Relaxed structures from a DFT study of interstitial H in amorphous Ga-Zn oxide (Ga:Zn = 2:1)

They can include metastable forms and reference structures, such as a clean host or a free molecule. Learned potentials proposed many of the starting structures, and made any amorphous part.

A periodic cell (Ga48HO96Zn24, charge +1), relaxed in HSE06:
169
Lattice="12.7882 0 0 0 12.7882 0 0 0 12.7882" pbc="T T T"
O 12.494 1.487 0.087
O 8.501 10.536 0.075
Ga 5.752 3.463 0.153
O 9.019 6.25 0.222
Ga 2.332 7.626 0.164
O 6.055 5.315 0.32
Zn 5.163 9.022 0.494
O 7.107 2.312 0.614
O 1.027 6.371 0.623
Zn 7.244 6.94 0.627
O 11.179 11.884 0.618
O 3.848 0.629 0.693
Ga 0.051 12.67 0.931
Ga 11.923 3.027 1.047
O 4.104 7.405 1.073
O 10.931 9.046 1.244
Zn 2.018 4.684 1.308
O 1.605 8.999 1.253
Ga 4.312 11.724 1.272
O 8.015 0.003 1.374
O 5.795 10.652 1.506
Zn 9.976 0.245 1.599
Ga 7.572 10.989 1.589
Zn 12.602 8.217 1.659
O 10.439 2.092 1.84
Ga 9.747 5.741 1.806
O 4.99 3.327 1.871
O 0.817 3.3 1.981
Ga 4.165 1.733 2.124
O 11.077 4.477 2.108
Ga 7.093 1.354 2.221
O 8.367 4.64 2.417
O 7.516 7.803 2.361
Zn 6.455 4.569 2.501
Zn 9.363 8.737 2.469
O 5.491 0.592 2.714
O 3.233 11.456 2.74
Ga 4.062 6.803 2.835
Zn 2.527 9.528 2.847
O 0.402 12.687 2.751
Ga 9.509 3.262 2.916
O 2.608 5.694 2.858
H 2.037 2.32 3.032
O 10.073 7.014 3.073
O 8.429 10.341 3.072
O 2.845 1.904 3.418
O 5.555 5.961 3.396
O 7.972 2.264 3.539
O 0.175 7.49 3.477
O 10.224 12.475 3.482
Zn 12.635 3.634 3.593
O 3.894 8.476 3.607
Ga 1.827 12.032 3.782
Ga 6.899 7.152 3.933
Ga 11.864 0.129 4.07
Ga 1.416 6.268 4.128
O 1.3 10.296 4.107
Ga 11.337 7.383 4.334
O 12.127 1.916 4.423
Ga 8.917 11.531 4.38
Zn 5.513 12.412 4.386
O 7.456 12.67 4.601
O 10.971 9.172 4.685
O 9.895 3.648 4.757
O 0.288 4.98 4.809
O 7.72 5.979 5.117
Ga 12.635 9.96 5.116
Ga 8.121 1.464 5.226
Ga 4.572 9.001 5.222
O 5.162 10.769 5.257
O 1.919 0.218 5.368
Ga 3.047 1.694 5.385
O 2.628 6.653 5.423
O 6.043 7.922 5.39
Ga 9.309 5.256 5.491
O 12.303 11.791 5.493
O 4.794 1.128 5.57
Ga 10.974 2.387 5.74
O 10.887 6.23 5.696
O 9.73 1.081 6.024
O 9.315 11.12 6.093
Zn 3.154 5 6.229
O 2.588 3.177 6.266
O 0.155 8.713 6.429
Ga 12.307 5.185 6.53
Zn 6.317 6.264 6.548
Zn 10.119 9.402 6.464
O 7.334 2.403 6.654
O 3.549 9.002 6.781
Ga 0.754 12.686 6.946
O 11.777 3.42 6.971
Zn 1.928 7.535 7.022
Ga 5.537 11.131 7.011
Ga 5.821 1.372 7.095
O 4.864 5.151 7.181
Ga 10.297 12.312 7.237
O 8.996 4.989 7.317
O 11.889 0.726 7.402
O 1.182 5.535 7.414
O 9.249 7.985 7.466
O 6.57 12.52 7.55
O 6.221 9.65 7.803
O 1.1 11.064 7.787
O 3.899 11.634 7.753
O 11.039 10.606 7.92
O 1.933 0.987 8.049
Ga 8.353 3.392 7.97
Ga 2.737 10.184 8.02
Ga 12.681 9.56 8.069
Zn 2.057 2.941 8.156
Ga 7.695 8.646 8.223
O 11.576 5.816 8.283
Ga 9.868 6.401 8.302
Zn 4.892 8.273 8.268
O 6.649 7.12 8.385
O 4.749 1.716 8.53
Ga 11.727 2.258 8.56
O 3.469 7.017 8.735
O 1.522 8.712 8.657
Ga 3.502 0.347 8.757
O 9.801 2.525 8.77
O 9.32 12.479 8.823
Ga 4.3 5.384 8.917
Ga 0.395 5.253 9.053
O 7.153 3.775 9.241
O 0.315 3.405 9.323
O 11.554 8.63 9.289
Zn 7.392 11.882 9.276
O 3.079 4.08 9.401
O 8.397 9.868 9.466
O 3.756 9.629 9.645
Ga 10.282 9.969 9.62
Zn 7.145 5.671 9.742
Ga 9.177 1.186 9.881
Zn 6.025 2.35 9.93
O 9.022 6.297 9.956
Ga 2.638 8.075 10.065
O 11.973 1.283 10.162
O 7.335 0.941 10.303
O 5.331 5.536 10.448
O 0.914 6.189 10.487
O 3.659 12.462 10.458
Zn 12.59 8.028 10.704
Ga 4.548 10.871 10.8
O 6.377 10.891 10.771
O 11.008 10.862 11.047
Ga 3.267 3.503 11.133
Ga 0.195 2.413 11.186
O 2.017 2.199 11.328
O 1.425 8.723 11.448
O 9.485 8.782 11.435
Ga 7.689 9.602 11.401
Zn 11.22 12.752 11.41
O 4.942 2.78 11.474
Ga 9.746 6.984 11.514
O 3.522 7.382 11.536
O 9.637 1.04 11.63
Zn 2.661 0.495 11.928
O 11.516 6.895 11.887
Ga 0.039 5.654 12.04
Ga 4.608 6.019 12.113
Zn 7.845 0.945 12.247
O 12.326 3.917 12.161
O 6.585 8.307 12.168
O 3.259 4.712 12.531
Zn 1.817 10.287 12.48
O 3.878 10.511 12.558
O 1.317 12.048 12.607
Ga 10.38 10.171 12.68

A periodic cell (Ga48HO96Zn24, charge -1), relaxed in r2SCAN:
169
Lattice="12.7882 0 0 0 12.7882 0 0 0 12.7882" pbc="T T T"
O 12.458 1.59 0.129
O 8.862 6.207 0.092
Ga 2.455 7.76 0.111
Ga 5.634 3.422 0.176
O 12.085 9.308 0.239
O 6.011 5.277 0.346
O 1.079 6.48 0.516
Zn 5.151 9.118 0.536
O 7.069 2.359 0.606
Zn 7.14 6.955 0.582
O 11.136 12.011 0.685
O 3.699 0.693 0.79
O 4.202 7.397 1.043
Ga 0.022 12.785 0.994
Ga 11.929 3.186 1.123
Zn 2.013 4.72 1.195
O 1.804 9.001 1.334
Ga 4.208 11.759 1.258
O 7.993 0.124 1.468
Zn 0.018 8.04 1.534
H 10.072 9.672 1.563
O 5.744 10.753 1.551
Ga 7.52 11.113 1.561
Zn 9.939 0.341 1.687
Ga 9.616 5.832 1.691
O 4.913 3.308 1.905
O 0.803 3.45 1.918
O 10.898 4.58 1.935
O 10.523 2.128 1.985
Ga 6.98 1.464 2.248
Ga 3.961 1.771 2.293
O 7.39 7.754 2.368
Zn 6.384 4.583 2.456
O 8.294 4.764 2.483
Zn 9.042 8.825 2.494
O 5.412 0.682 2.775
O 2.617 5.707 2.75
Ga 4.056 6.826 2.82
O 10.105 7.221 2.795
O 3.273 11.514 2.848
O 0.386 12.652 2.803
Ga 9.517 3.384 2.875
Zn 2.606 9.588 2.931
O 8.13 10.416 3.168
O 0.163 7.389 3.383
O 7.952 2.362 3.515
O 5.487 5.911 3.466
O 10.191 12.417 3.513
O 2.72 1.938 3.624
O 3.989 8.5 3.609
Zn 0.907 2.993 3.766
Ga 1.836 12.076 3.852
Ga 1.378 6.116 4.032
Ga 6.843 7.087 3.966
Ga 11.832 0.063 4.113
Ga 11.292 7.409 4.172
O 1.318 10.306 4.168
Ga 8.806 11.575 4.411
Zn 5.497 12.404 4.367
O 12.295 1.801 4.499
O 10.966 9.173 4.647
O 0.419 4.7 4.71
O 7.422 12.78 4.668
O 9.859 3.621 4.754
Ga 12.631 9.948 5.146
Ga 8.176 1.571 5.193
O 7.747 5.993 5.161
O 2.591 6.621 5.322
Ga 4.609 9.007 5.258
O 5.217 10.769 5.282
Ga 3.104 1.65 5.446
O 6.064 7.909 5.435
O 1.95 0.153 5.496
Ga 9.332 5.238 5.498
O 10.954 6.167 5.501
Ga 11.052 2.435 5.639
O 12.252 11.753 5.557
O 4.838 1.07 5.655
O 9.802 1.108 5.973
O 9.26 11.128 6.104
Zn 3.11 5.002 6.246
O 2.581 3.147 6.313
Ga 12.385 5.131 6.374
O 0.11 8.687 6.447
Zn 10.111 9.414 6.421
Zn 6.307 6.278 6.592
O 7.38 2.419 6.677
O 3.527 8.989 6.768
Zn 1.909 7.577 6.886
O 11.762 3.441 6.951
Ga 5.559 11.129 7.046
Ga 0.782 12.659 7.026
Ga 5.898 1.338 7.133
O 4.877 5.108 7.147
Ga 10.341 12.337 7.165
O 9.053 4.992 7.328
O 1.215 5.525 7.316
O 9.255 7.996 7.426
O 11.928 0.717 7.453
O 6.639 12.485 7.599
O 6.221 9.62 7.822
O 11.071 10.625 7.816
O 3.915 11.615 7.784
O 1.102 11.028 7.867
Ga 8.396 3.394 7.983
O 1.945 0.969 8.134
Ga 12.679 9.506 8.133
Ga 2.746 10.142 8.076
Zn 2.027 2.92 8.18
O 11.627 5.928 8.157
Ga 9.903 6.439 8.285
Ga 7.715 8.639 8.259
O 6.653 7.113 8.417
Zn 4.869 8.29 8.398
O 4.813 1.682 8.567
Ga 11.746 2.272 8.558
O 1.511 8.619 8.593
O 9.814 2.467 8.747
O 3.482 6.956 8.704
Ga 3.536 0.334 8.8
Ga 4.331 5.343 8.896
O 9.41 12.385 8.851
Ga 0.405 5.326 8.962
O 0.31 3.467 9.284
O 7.2 3.762 9.27
Zn 7.331 11.846 9.345
O 3.125 4.022 9.367
O 11.538 8.859 9.48
O 8.425 9.843 9.524
Ga 10.271 10.315 9.528
O 3.72 9.557 9.644
Zn 7.159 5.665 9.748
Ga 9.21 1.133 9.889
O 8.999 6.374 9.901
Zn 6.076 2.331 9.959
Ga 2.428 7.834 10.037
O 11.969 1.343 10.197
O 7.365 0.885 10.316
O 5.358 5.482 10.446
O 1.136 6.171 10.371
O 3.639 12.442 10.497
O 6.298 10.841 10.727
Ga 4.453 10.794 10.838
Ga 3.265 3.45 11.096
O 10.838 11.051 11.09
Ga 0.192 2.475 11.225
Zn 12.281 8.536 11.189
O 2.006 2.157 11.285
O 1.441 8.715 11.437
Ga 7.682 9.663 11.45
Zn 11.198 0.104 11.545
O 4.926 2.704 11.46
Ga 9.701 7.023 11.482
O 3.567 7.377 11.467
O 9.627 1.215 11.657
O 11.477 6.789 11.673
O 9.42 8.799 11.724
Ga 0.142 5.751 11.886
Zn 2.616 0.448 11.952
O 12.432 4.015 12.149
Ga 4.609 6.015 12.097
O 6.546 8.373 12.198
Zn 7.862 0.95 12.298
O 3.28 4.677 12.481
O 3.854 10.523 12.6
Zn 1.158 10.221 12.655
O 1.254 12.061 12.677
Ga 10.383 10.233 12.778
O 8.394 10.831 12.755

A periodic cell (Ga48HO96Zn24, charge -1), relaxed in HSE06:
169
Lattice="12.7882 0 0 0 12.7882 0 0 0 12.7882" pbc="T T T"
O 12.459 1.59 0.132
O 8.86 6.22 0.1
Ga 2.455 7.759 0.109
Ga 5.629 3.426 0.181
O 12.084 9.305 0.233
O 5.993 5.279 0.339
O 1.076 6.48 0.502
Zn 5.158 9.126 0.527
O 7.063 2.369 0.616
Zn 7.131 6.955 0.583
O 11.142 12.013 0.682
O 3.711 0.689 0.796
Ga 0.022 -0.001 0.996
O 4.195 7.415 1.045
Ga 11.921 3.186 1.117
Zn 2.006 4.731 1.202
O 1.805 8.998 1.33
Ga 4.212 11.756 1.26
O 7.996 0.128 1.456
Zn 0.028 8.034 1.531
H 10.095 9.674 1.567
O 5.75 10.762 1.556
Ga 7.523 11.12 1.563
Zn 9.945 0.336 1.697
Ga 9.6 5.83 1.698
O 4.913 3.301 1.905
O 0.787 3.46 1.914
O 10.877 4.573 1.918
O 10.518 2.131 1.978
Ga 6.987 1.46 2.246
Ga 3.97 1.763 2.298
O 7.397 7.748 2.374
Zn 6.372 4.576 2.47
O 8.285 4.754 2.481
Zn 9.045 8.824 2.493
O 5.423 0.687 2.783
O 2.613 5.726 2.751
Ga 4.053 6.838 2.814
O 10.105 7.212 2.798
O 3.262 11.516 2.839
O 0.386 12.657 2.805
Ga 9.514 3.383 2.868
Zn 2.606 9.591 2.928
O 8.149 10.428 3.162
O 0.156 7.38 3.384
O 7.957 2.352 3.514
O 5.482 5.922 3.456
O 10.202 12.42 3.522
O 2.73 1.949 3.621
O 3.974 8.497 3.625
Zn 0.898 2.993 3.757
Ga 1.829 12.068 3.85
Ga 1.376 6.12 4.036
Ga 6.841 7.084 3.966
Ga 11.841 0.061 4.121
Ga 11.289 7.401 4.171
O 1.305 10.305 4.153
Ga 8.82 11.577 4.413
Zn 5.512 12.409 4.381
O 12.288 1.8 4.499
O 9.856 3.625 4.745
O 0.424 4.702 4.711
O 10.979 9.159 4.663
O 7.436 12.777 4.673
Ga 12.635 9.947 5.148
Ga 8.179 1.569 5.193
O 7.749 5.994 5.156
O 2.578 6.617 5.329
Ga 4.613 9.007 5.262
O 5.216 10.767 5.29
Ga 3.102 1.65 5.438
O 6.062 7.905 5.427
O 1.948 0.156 5.486
Ga 9.331 5.237 5.495
O 10.954 6.157 5.495
Ga 11.044 2.438 5.63
O 12.27 11.75 5.554
O 4.832 1.071 5.656
O 9.801 1.115 5.974
O 9.284 11.133 6.1
Zn 3.115 4.998 6.238
O 2.589 3.143 6.31
Ga 12.383 5.122 6.369
Zn 10.121 9.417 6.434
O 0.12 8.709 6.462
Zn 6.307 6.282 6.591
O 7.378 2.409 6.676
O 3.537 8.991 6.775
O 11.758 3.435 6.942
Zn 1.91 7.58 6.894
Ga 0.784 12.658 7.026
Ga 5.895 1.331 7.128
Ga 5.554 11.118 7.052
O 4.871 5.118 7.152
Ga 10.333 12.341 7.184
O 9.043 4.989 7.32
O 1.197 5.527 7.316
O 9.257 7.994 7.437
O 11.926 0.709 7.456
O 6.625 12.481 7.596
O 6.231 9.616 7.817
O 11.065 10.629 7.838
O 3.916 11.608 7.79
O 1.112 11.036 7.875
Ga 8.393 3.391 7.976
O 1.952 0.965 8.126
Ga 12.692 9.526 8.141
Ga 2.752 10.138 8.084
Zn 2.028 2.918 8.175
O 11.61 5.913 8.156
Ga 9.893 6.427 8.284
Ga 7.717 8.637 8.263
O 6.655 7.116 8.416
Zn 4.871 8.294 8.411
O 4.816 1.669 8.563
Ga 11.742 2.27 8.554
O 1.522 8.633 8.601
O 9.812 2.478 8.743
O 3.478 6.957 8.712
Ga 3.536 0.329 8.796
O 9.387 12.412 8.846
Ga 4.319 5.343 8.896
Ga 0.388 5.32 8.956
O 0.305 3.464 9.271
O 7.202 3.76 9.26
Zn 7.341 11.867 9.343
O 3.129 4.015 9.371
O 11.565 8.866 9.485
O 8.434 9.828 9.527
Ga 10.278 10.279 9.545
O 3.732 9.562 9.648
Zn 7.157 5.659 9.74
Ga 9.203 1.153 9.885
O 9.002 6.368 9.904
Zn 6.066 2.338 9.955
Ga 2.428 7.832 10.04
O 11.967 1.348 10.194
O 7.366 0.906 10.32
O 5.352 5.484 10.435
O 1.115 6.169 10.362
O 3.641 12.442 10.493
O 6.311 10.845 10.719
Ga 4.467 10.804 10.833
Ga 3.259 3.443 11.098
O 10.819 11.055 11.089
Ga 0.189 2.467 11.228
Zn 12.29 8.512 11.195
O 2.001 2.153 11.29
O 1.449 8.712 11.439
Ga 7.689 9.665 11.449
Zn 11.189 0.106 11.543
O 4.925 2.718 11.463
Ga 9.698 7.018 11.484
O 3.56 7.364 11.47
O 9.629 1.231 11.645
O 11.472 6.776 11.674
O 9.43 8.796 11.712
Ga 0.138 5.743 11.88
Zn 2.619 0.442 11.956
O 12.433 4.01 12.143
Ga 4.597 5.999 12.08
O 6.555 8.38 12.196
Zn 7.869 0.987 12.295
O 3.272 4.671 12.477
O 3.878 10.535 12.595
Zn 1.14 10.216 12.66
O 1.255 12.058 12.69
Ga 10.385 10.23 12.774
O 8.398 10.805 12.771

A periodic cell (Ga48HO96Zn24, charge -1), relaxed in r2SCAN:
169
Lattice="12.7882 0 0 0 12.7882 0 0 0 12.7882" pbc="T T T"
O 8.789 6.207 0.016
O 8.428 10.688 0.021
O 12.461 1.533 0.096
Ga 5.602 3.5 0.157
Ga 2.204 7.724 0.228
O 5.933 5.364 0.336
O 1.093 6.308 0.528
Zn 5.083 9.104 0.535
O 7.014 2.369 0.556
Zn 7.104 6.988 0.577
O 3.736 0.768 0.72
O 11.186 11.94 0.663
Ga 0.068 12.739 0.978
Ga 11.917 3.093 1.1
O 4.025 7.486 1.07
Zn 2.015 4.692 1.238
O 1.541 9.143 1.347
Ga 4.309 11.875 1.257
O 7.977 0.104 1.399
O 10.786 9.18 1.363
O 5.756 10.748 1.464
Ga 9.569 5.679 1.556
Ga 7.531 11.087 1.575
Zn 9.944 0.251 1.655
O 4.932 3.328 1.908
O 0.802 3.376 1.876
O 10.871 4.469 1.857
O 10.519 2.03 1.974
Ga 6.972 1.463 2.181
Ga 3.965 1.807 2.255
O 8.241 4.585 2.308
O 7.359 7.846 2.313
Zn 12.472 9.224 2.365
Zn 6.364 4.592 2.491
Zn 9.191 8.697 2.496
O 5.402 0.628 2.692
O 3.252 11.55 2.712
Ga 9.498 3.294 2.84
O 2.603 5.681 2.821
Ga 4.012 6.837 2.828
O 0.491 12.595 2.785
O 9.884 6.861 2.878
Zn 2.577 9.643 2.9
O 8.303 10.397 3.07
O 5.485 5.968 3.43
O 7.926 2.279 3.506
O 0.104 7.386 3.538
O 10.247 12.388 3.496
O 2.763 2.017 3.598
O 3.958 8.526 3.574
Zn 0.898 3.02 3.742
Ga 6.851 7.157 3.916
Ga 1.965 12.106 3.918
Ga 11.896 0.066 4.058
Ga 1.352 6.15 4.085
Ga 11.19 7.165 4.094
H 10.826 9.484 4.103
O 12.285 1.823 4.436
Ga 8.885 11.519 4.41
Zn 5.546 12.44 4.354
O 10.215 8.798 4.466
O 1.875 10.362 4.588
O 9.826 3.59 4.709
O 0.445 4.685 4.747
O 7.468 12.687 4.683
Ga 0.047 10.032 4.757
O 7.7 5.976 5.084
Ga 8.168 1.518 5.191
Ga 4.575 9.046 5.211
O 5.19 10.807 5.25
Ga 3.176 1.733 5.405
Ga 9.277 5.203 5.448
O 2.617 6.626 5.364
O 6.061 7.964 5.392
O 2.026 0.281 5.497
O 10.918 6.082 5.549
O 12.444 11.811 5.472
O 4.912 1.146 5.585
Ga 11.039 2.409 5.602
O 9.789 1.1 5.968
Zn 3.203 4.979 6.147
O 9.447 11.079 6.078
O 2.666 3.184 6.335
O 12.333 8.989 6.259
Ga 12.371 5.101 6.395
Zn 10.332 9.362 6.439
Zn 6.344 6.327 6.551
O 7.389 2.431 6.659
O 3.615 8.968 6.805
O 11.754 3.406 6.924
Ga 0.772 12.695 6.942
Ga 5.554 11.168 7.008
Ga 5.897 1.385 7.122
Zn 2.173 7.361 7.101
O 4.883 5.206 7.157
Ga 10.316 12.355 7.232
O 8.968 5.022 7.283
O 11.909 0.735 7.416
O 1.196 5.5 7.37
O 9.262 8.023 7.417
O 6.614 12.527 7.573
O 6.228 9.691 7.823
O 1.121 11.07 7.811
O 3.914 11.643 7.764
Ga 8.368 3.426 7.978
Ga 12.641 9.62 7.986
Ga 2.737 10.179 7.968
O 11.081 10.778 8.036
O 1.901 1.009 8.13
Zn 2.012 2.962 8.171
O 11.572 5.856 8.152
Ga 9.872 6.444 8.231
Ga 7.732 8.704 8.19
Zn 4.908 8.315 8.349
O 6.652 7.179 8.385
O 4.776 1.73 8.526
Ga 11.721 2.273 8.53
O 1.454 8.636 8.478
O 3.446 7.022 8.74
Ga 3.5 0.375 8.754
O 9.807 2.581 8.799
O 9.29 12.544 8.804
Ga 4.313 5.389 8.897
Ga 0.339 5.317 8.998
O 7.13 3.82 9.226
O 0.283 3.459 9.29
O 11.507 8.692 9.271
Zn 7.386 11.91 9.299
O 3.074 4.109 9.374
O 8.403 9.919 9.472
O 3.654 9.613 9.638
Ga 10.288 10.102 9.61
Zn 7.133 5.717 9.729
Ga 9.205 1.219 9.906
Zn 6.042 2.37 9.933
O 9.003 6.339 9.871
Ga 2.468 8.04 10.05
O 11.923 1.322 10.168
O 7.343 0.969 10.315
O 5.318 5.615 10.438
O 0.872 6.306 10.405
O 3.646 12.499 10.462
O 6.311 10.907 10.725
Zn 12.454 8.158 10.774
Ga 4.477 10.872 10.782
Ga 3.243 3.495 11.089
O 10.968 10.907 11.108
Ga 0.148 2.459 11.19
O 1.974 2.211 11.253
O 4.912 2.768 11.43
Ga 9.673 7.025 11.446
O 1.325 8.819 11.447
Ga 7.633 9.656 11.402
Zn 11.238 0.018 11.496
O 3.381 7.415 11.54
O 9.397 8.815 11.521
O 9.63 1.085 11.67
O 11.434 6.895 11.837
Zn 2.622 0.536 11.916
Ga 0.016 5.707 11.995
O 12.304 3.967 12.113
Ga 4.518 6.088 12.092
O 6.475 8.391 12.156
Zn 7.829 0.99 12.263
O 3.307 4.666 12.509
Zn 1.779 10.355 12.527
O 1.245 12.112 12.546
O 3.823 10.592 12.557
Ga 10.302 10.227 12.732

A periodic cell (Ga48HO96Zn24, charge -1), relaxed in HSE06:
169
Lattice="12.7882 0 0 0 12.7882 0 0 0 12.7882" pbc="T T T"
O 8.785 6.208 0.021
O 8.419 10.686 0.025
O 12.461 1.53 0.095
Ga 5.607 3.505 0.161
Ga 2.197 7.72 0.223
O 5.918 5.367 0.33
O 1.085 6.308 0.514
Zn 5.077 9.11 0.521
O 7.015 2.375 0.562
Zn 7.098 6.989 0.578
O 3.744 0.762 0.728
O 11.187 11.945 0.663
Ga 0.067 12.738 0.977
Ga 11.907 3.088 1.093
O 4.008 7.503 1.076
Zn 2.003 4.706 1.247
O 1.539 9.141 1.34
Ga 4.302 11.87 1.261
O 7.976 0.104 1.395
O 10.777 9.194 1.353
O 5.754 10.756 1.461
Ga 9.556 5.678 1.56
Ga 7.526 11.091 1.576
Zn 9.945 0.248 1.667
O 10.848 4.457 1.837
O 4.941 3.319 1.906
O 0.784 3.385 1.871
O 10.514 2.031 1.972
Ga 6.976 1.458 2.179
Ga 3.976 1.8 2.259
O 8.236 4.587 2.321
O 7.373 7.831 2.323
Zn 12.459 9.233 2.355
Zn 6.357 4.579 2.514
Zn 9.196 8.698 2.499
O 5.41 0.63 2.699
O 3.241 11.55 2.709
Ga 9.496 3.295 2.833
O 2.6 5.694 2.827
Ga 4.009 6.844 2.822
O 0.49 12.596 2.783
O 9.916 6.866 2.858
Zn 2.575 9.637 2.9
O 8.307 10.408 3.067
O 5.481 5.975 3.422
O 7.927 2.275 3.502
O 10.253 12.391 3.504
O 2.776 2.036 3.594
O 0.113 7.384 3.57
O 3.948 8.519 3.589
Zn 0.887 3.022 3.733
Ga 6.85 7.152 3.918
Ga 1.953 12.094 3.918
Ga 11.902 0.064 4.058
Ga 1.358 6.149 4.103
Ga 11.196 7.161 4.096
H 10.813 9.469 4.112
O 12.278 1.821 4.434
Ga 8.892 11.521 4.409
Zn 5.56 12.444 4.367
O 10.214 8.783 4.475
O 1.869 10.357 4.583
O 9.821 3.587 4.703
O 7.48 12.689 4.687
O 0.452 4.684 4.753
Ga 0.044 10.029 4.763
O 7.706 5.975 5.079
Ga 8.175 1.521 5.188
Ga 4.582 9.044 5.213
O 5.195 10.803 5.256
Ga 3.177 1.733 5.395
Ga 9.277 5.197 5.447
O 2.618 6.611 5.383
O 6.062 7.959 5.387
O 2.027 0.285 5.482
O 10.917 6.067 5.539
O 12.464 11.817 5.465
O 4.908 1.145 5.587
Ga 11.036 2.41 5.595
O 9.79 1.106 5.968
Zn 3.249 4.969 6.128
O 9.466 11.085 6.07
O 2.688 3.185 6.329
O 12.332 9.007 6.271
Ga 12.366 5.093 6.393
Zn 10.333 9.362 6.447
Zn 6.36 6.331 6.555
O 7.389 2.42 6.657
O 3.627 8.971 6.807
O 11.747 3.401 6.917
Ga 0.777 12.697 6.936
Ga 5.552 11.157 7.012
Ga 5.898 1.375 7.116
Zn 2.168 7.345 7.121
O 4.894 5.216 7.169
Ga 10.317 12.358 7.235
O 8.955 5.017 7.278
O 11.912 0.731 7.414
O 1.168 5.506 7.38
O 9.264 8.022 7.434
O 6.606 12.519 7.569
O 6.241 9.688 7.819
O 1.13 11.077 7.809
O 3.917 11.637 7.769
Ga 8.365 3.419 7.973
Ga 12.648 9.639 7.991
Ga 2.74 10.176 7.962
O 11.079 10.787 8.041
O 1.913 1.01 8.115
Zn 2.015 2.967 8.162
O 11.547 5.844 8.153
Ga 9.854 6.433 8.235
Ga 7.738 8.705 8.204
Zn 4.915 8.316 8.342
O 6.659 7.184 8.389
O 4.786 1.714 8.523
Ga 11.718 2.267 8.526
O 1.468 8.652 8.484
Ga 3.502 0.371 8.748
O 3.448 7.028 8.749
O 9.804 2.578 8.789
O 9.287 12.554 8.798
Ga 4.304 5.392 8.9
Ga 0.308 5.305 8.997
O 7.137 3.812 9.224
O 0.278 3.45 9.277
O 11.531 8.723 9.279
Zn 7.389 11.918 9.296
O 3.086 4.1 9.376
O 8.413 9.914 9.479
O 3.668 9.624 9.639
Ga 10.294 10.11 9.611
Zn 7.133 5.707 9.727
Ga 9.201 1.225 9.9
Zn 6.037 2.369 9.934
O 9.001 6.34 9.879
Ga 2.5 8.074 10.053
O 11.925 1.324 10.164
O 7.347 0.974 10.316
O 5.314 5.616 10.431
O 0.836 6.28 10.409
O 3.645 12.502 10.457
O 6.314 10.906 10.718
Zn 12.477 8.114 10.751
Ga 4.484 10.886 10.78
Ga 3.24 3.493 11.092
O 10.941 10.921 11.113
Ga 0.146 2.455 11.189
O 1.97 2.215 11.259
O 4.914 2.783 11.435
O 1.338 8.812 11.44
Ga 7.632 9.659 11.405
Zn 11.23 0.029 11.501
Ga 9.667 7.028 11.454
O 3.381 7.407 11.543
O 9.386 8.813 11.53
O 9.632 1.108 11.656
O 11.425 6.892 11.836
Zn 2.623 0.536 11.92
Ga 12.783 5.696 12.001
O 12.294 3.956 12.109
Ga 4.509 6.072 12.078
O 6.477 8.399 12.16
Zn 7.84 1.012 12.262
O 3.298 4.665 12.506
Zn 1.781 10.352 12.526
O 3.827 10.601 12.549
O 1.249 12.111 12.557
Ga 10.287 10.232 12.727
